Relaxed structures: Si0.875Sn0.125/Si on Ge(001)

Each layer is strained to the substrate's lattice, and an alloy is one quasirandom cell.

A superlattice of the two layers (Si91Sn5), relaxed in r2SCAN:
96
Lattice="7.9903 0 0 0 7.9903 0 0 0 32.2919" pbc="T T T"
Si 4.014 3.991 0.723
Si 7.976 4.024 0.684
Si 4.005 7.985 0.742
Si 7.986 7.951 0.704
Si 1.981 4.018 1.981
Si 1.982 7.955 2.033
Si 6.015 4.007 2.061
Si 6.015 7.966 2.066
Si 1.881 2.019 3.239
Si 6.115 1.991 3.349
Si 2.007 5.954 3.381
Si 5.989 5.986 3.437
Si 0.061 2.013 4.719
Sn 3.944 2.01 4.726
Si 0.03 5.967 4.717
Si 3.97 5.957 4.78
Si 0.143 7.973 5.992
Si 0.034 4.005 6.094
Si 3.844 7.879 6.138
Si 3.978 4.079 6.239
Sn 6.031 0.069 7.433
Si 6.04 3.941 7.439
Si 1.963 4.029 7.541
Si 1.947 7.948 7.533
Si 1.884 1.998 8.809
Si 6.122 2.128 8.905
Si 1.968 5.988 8.952
Sn 5.998 5.889 9.065
Si 0.035 2.031 10.304
Sn 3.976 2.024 10.31
Si 0.14 5.984 10.423
Si 3.841 5.979 10.44
Si 0.027 0.007 11.665
Si 0.057 4.007 11.708
Si 3.941 4.09 11.84
Si 3.967 7.907 11.795
Si 6.033 4.038 13.034
Si 6.032 7.957 13.026
Si 1.955 -0.001 13.084
Si 1.956 4.006 13.137
Si 6.107 2 14.292
Si 1.879 1.991 14.378
Si 6.025 5.999 14.427
Si 1.964 6.008 14.456
Sn 4.014 1.996 15.771
Si 7.968 1.996 15.761
Si 4 6.002 15.757
Si 7.982 6.002 15.796
Si 7.977 0.004 17.115
Si 7.98 3.998 17.106
Si 4.001 4.122 17.192
Si 4.004 7.869 17.202
Si 1.979 4.018 18.46
Si 6.008 4.022 18.474
Si 1.978 7.972 18.464
Si 6.008 7.967 18.484
Si 2 2 19.766
Si 5.987 2.001 19.774
Si 1.967 5.994 19.808
Si 6.021 5.993 19.823
Si 0 1.999 21.097
Si 3.993 1.999 21.1
Si 3.991 5.993 21.105
Si 0.002 5.993 21.154
Si 0.001 0.011 22.442
Si 3.993 0.002 22.427
Si 0.001 3.985 22.443
Si 3.993 3.994 22.428
Si 2 0.004 23.757
Si 5.99 0.004 23.756
Si 2 3.99 23.757
Si 5.99 3.99 23.756
Si 2.001 1.997 25.08
Si 5.99 1.997 25.081
Si 1.998 5.991 25.074
Si 5.993 5.992 25.076
Si 0.002 1.996 26.399
Si 3.994 1.996 26.398
Si 0.002 5.99 26.399
Si 3.994 5.99 26.398
Si 3.993 0.002 27.716
Si 0.002 3.992 27.725
Si 3.994 3.989 27.719
Si 0.003 7.989 27.721
Si 2.002 0 29.045
Si 5.989 0.001 29.031
Si 2.002 3.989 29.048
Si 5.99 3.988 29.04
Si 5.983 5.994 30.342
Si 2 1.993 30.379
Si 5.994 1.989 30.366
Si 2.008 5.991 30.362
Si 7.98 5.992 31.642
Si 4.004 1.989 31.7
Si 7.985 1.989 31.7
Si 4.008 5.992 31.695
